Relaxed surfaces of Cd4HgTe5 (I-4)

Miller indices refer to the conventional cell with roughly a = 10.3 Å, c = 6.5 Å. A slab's termination, or an adsorbate's site, needn't be the most stable one. Unless it was free, the lattice is the bulk crystal's, which may come from another functional.

A (132) slab (20 Cd, 5 Hg and 25 Te atoms), relaxed in r2SCAN+rVV10 with the first 10 atoms held:
50
Lattice="7.9835 0 0 -2.6593 18.8178 0 0 0 23.61" pbc="T T F"
Cd 3.991 -0.001 11.803
Te 6.65 0.943 11.81
Cd 6.653 3.762 11.803
Te 1.328 4.708 11.8
Cd 1.333 7.529 11.806
Te 3.994 8.462 11.805
Hg 3.993 11.291 11.805
Te -1.323 12.235 11.804
Cd -1.328 15.056 11.807
Te 1.332 15.996 11.805
Te 6.749 0.872 6.938
Te 1.45 4.615 6.985
Te 4.115 8.398 6.98
Te -1.216 12.154 6.977
Te 1.458 15.908 6.976
Cd 7.028 3.502 7.777
Hg 1.732 7.25 7.788
Cd 4.373 11.033 7.793
Cd -0.943 14.79 7.781
Cd 1.701 18.545 7.771
Hg 7.868 0.075 9.367
Cd 2.606 3.788 9.408
Cd 5.267 7.573 9.401
Cd -0.063 11.33 9.395
Cd 2.616 15.108 9.405
Te 2.613 0.957 9.53
Te 5.28 4.734 9.531
Te -0.036 8.496 9.536
Te 2.612 12.27 9.53
Te 5.293 16.033 9.532
Te 2.625 0.984 14.074
Te 5.274 4.727 14.075
Te -0.036 8.49 14.085
Te 2.61 12.269 14.083
Te 5.29 16.022 14.079
Cd 7.94 0.039 14.213
Hg 2.548 3.843 14.247
Cd 5.266 7.56 14.208
Cd -0.065 11.328 14.206
Cd 2.606 15.106 14.208
Cd 7.017 3.495 15.836
Cd 1.716 7.266 15.845
Cd 4.365 11.019 15.817
Hg -0.93 14.775 15.832
Cd 1.712 18.562 15.825
Te 6.774 0.858 16.632
Te 4.118 8.385 16.632
Te -1.222 12.141 16.63
Te 1.454 15.925 16.635
Te 1.424 4.635 16.674

A (210) slab (20 Cd, 5 Hg and 25 Te atoms), relaxed in r2SCAN+rVV10:
50
Lattice="6.5196 0 0 0 23.0454 0 0 0 23.6101" pbc="T T F"
Te 4.925 0 6.949
Te 4.933 4.589 6.985
Te 4.945 9.222 6.957
Te 4.942 13.835 6.972
Te 4.938 18.443 6.993
Cd 3.61 2.295 7.789
Hg 3.658 6.915 7.776
Cd 3.643 11.526 7.769
Cd 3.637 16.134 7.791
Cd 3.623 20.743 7.785
Hg 6.26 0.001 9.395
Cd 6.354 4.591 9.407
Cd 6.375 9.213 9.371
Cd 6.352 13.831 9.396
Cd 6.365 18.452 9.409
Te 1.479 2.283 9.545
Te 1.487 6.9 9.509
Te 1.491 11.527 9.509
Te 1.483 16.136 9.527
Te 1.482 20.764 9.537
Te 4.803 0.001 11.846
Cd 3.144 2.303 11.822
Te 4.799 4.609 11.805
Cd 3.144 6.915 11.788
Te 4.803 9.218 11.764
Cd 3.139 11.517 11.797
Te 4.812 13.813 11.802
Hg 3.168 16.132 11.805
Te 4.812 18.451 11.808
Cd 3.139 20.746 11.813
Te 1.487 2.318 14.101
Te 1.479 6.935 14.065
Te 1.482 11.499 14.073
Te 1.483 16.128 14.083
Te 1.491 20.736 14.101
Cd 6.375 0.005 14.239
Cd 6.354 4.627 14.203
Hg 6.26 9.217 14.215
Cd 6.365 13.812 14.201
Cd 6.352 18.433 14.214
Hg 3.658 2.303 15.834
Cd 3.61 6.923 15.822
Cd 3.623 11.521 15.825
Cd 3.637 16.13 15.819
Cd 3.643 20.737 15.841
Te 4.933 4.629 16.625
Te 4.938 13.821 16.617
Te 4.942 18.428 16.638
Te 4.925 9.218 16.661
Te 4.945 23.041 16.653

A (121) slab (12 Cd, 3 Hg and 15 Te atoms), relaxed in r2SCAN+rVV10 with the first 10 atoms held:
30
Lattice="7.9835 0 0 3.9931 11.5239 0 0 0 25.1046" pbc="T T F"
Te 10.646 11.055 10.954
Cd 7.985 10.142 11.141
Te 7.98 7.376 11.699
Cd 5.322 6.45 11.892
Te 5.319 3.689 12.463
Cd 2.66 2.763 12.644
Te 2.661 -0.001 13.21
Cd 3.993 10.603 13.4
Te 3.999 7.838 13.962
Hg 9.314 6.914 14.151
Te 8.026 6.66 6.979
Te 5.378 2.638 7.764
Cd 5.881 5.37 7.92
Te 6.905 10.515 8.561
Cd 2.992 1.736 8.855
Cd 9.172 6.154 9.357
Te 3.971 6.853 9.46
Cd 4.514 9.574 9.462
Hg 6.644 2.316 10.194
Te 1.286 3.375 10.286
Te 9.318 4.094 14.771
Cd 6.573 3.337 14.927
Te 6.378 0.468 15.294
Cd 7.718 10.706 15.705
Cd 5.757 6.927 15.897
Te 8.178 8.106 16.488
Cd 3.187 3.295 16.647
Hg 0.507 0.581 16.86
Te 5.551 4.521 17.269
Te 2.877 0.814 17.962

A (310) slab (32 Cd, 8 Hg and 40 Te atoms), relaxed in r2SCAN+rVV10 with the first 30 atoms held:
80
Lattice="13.0392 0 0 3.2598 16.2956 0 0 0 27.4165" pbc="T T F"
Te 1.626 2.933 11.421
Te 8.146 2.933 11.421
Cd 6.522 0.652 11.753
Cd 13.042 0.652 11.753
Te 4.89 14.666 12.079
Te 11.409 14.666 12.079
Cd 3.262 12.384 12.404
Cd 9.782 12.384 12.404
Te 4.886 10.103 12.736
Te 11.406 10.103 12.736
Cd 3.257 7.822 13.056
Cd 9.777 7.822 13.056
Te 4.893 5.546 13.382
Te 11.413 5.546 13.382
Hg 3.26 3.259 13.708
Hg 9.779 3.259 13.708
Te 4.893 0.972 14.034
Te 11.413 0.972 14.034
Cd 6.517 14.992 14.36
Cd 13.037 14.992 14.36
Te 8.146 12.71 14.68
Te 14.666 12.71 14.68
Cd 6.522 10.429 15.012
Cd 13.042 10.429 15.012
Te 1.63 8.148 15.338
Te 8.149 8.148 15.338
Cd 6.522 5.866 15.664
Cd 13.042 5.866 15.664
Te 1.626 3.585 15.996
Te 8.146 3.585 15.996
Te 11.373 14.152 7.199
Te 5.164 13.909 7.423
Te 5.064 9.363 7.945
Te 11.582 9.467 7.899
Cd 10.32 11.926 8.274
Hg 3.274 15.487 8.321
Te 11.721 5.058 8.543
Cd 3.761 11.71 8.509
Te 5.052 4.884 8.618
Cd 3.719 7.245 9.131
Cd 10.264 7.378 9.094
Te 5.172 0.327 9.295
Cd 10.22 3.127 9.632
Cd 12.639 14.299 9.559
Te 11.118 0.412 9.653
Cd 3.833 2.667 9.735
Cd 6.693 14.515 9.847
Te 8.169 12.077 10.117
Te 14.621 12.201 10.143
Hg 6.436 9.848 10.349
Hg 12.893 9.92 10.308
Te 8.11 7.52 10.811
Te 1.571 7.601 10.823
Cd 6.459 5.215 11.015
Cd 13.046 5.254 11.051
Cd 6.47 1.289 16.402
Cd 13.032 1.281 16.369
Te 4.84 15.253 16.597
Te 11.361 15.257 16.603
Hg 3.178 12.911 17.061
Hg 9.637 12.947 17.111
Te 11.352 10.64 17.265
Te 4.928 10.714 17.314
Cd 3.435 8.285 17.569
Cd 3.84 3.839 17.679
Cd 10.218 3.398 17.786
Te 11.102 6.112 17.753
Cd 9.377 8.543 17.855
Te 5.175 6.182 18.122
Cd 13.511 15.458 18.306
Cd 6.998 15.558 18.299
Te 5.067 1.633 18.797
Te 11.713 1.466 18.882
Cd 13.532 11.044 18.914
Hg 13.051 7.295 19.097
Cd 7.089 10.954 19.151
Te 8.301 13.439 19.494
Te 14.869 13.37 19.492
Te 1.907 8.859 20.002
Te 8.127 8.715 20.22
